Relaxed crystal structures

Li6Al (R-3m), relaxed in r2SCAN:
{"group": "R-3m", "cell": {"a": 4.691, "c": 20.295}, "sites": [["Li", "6c", 0, 0, 0.1373], ["Li", "6c", 0, 0, 0.2876], ["Li", "6c", 0, 0, 0.4178], ["Al", "3a", 0, 0, 0]]}

V8Co (C2/m), relaxed in r2SCAN:
{"group": "C2/m", "cell": {"a": 12.414, "b": 4.193, "c": 4.911, "beta": 115.67}, "sites": [["Co", "2a", 0, 0, 0], ["V", "4i", 0.8884, 0, 0.3296], ["V", "4i", 0.7774, 0, 0.6672], ["V", "4i", 0.6661, 0, -0.0019], ["V", "4i", 0.5543, 0, 0.3312]]}
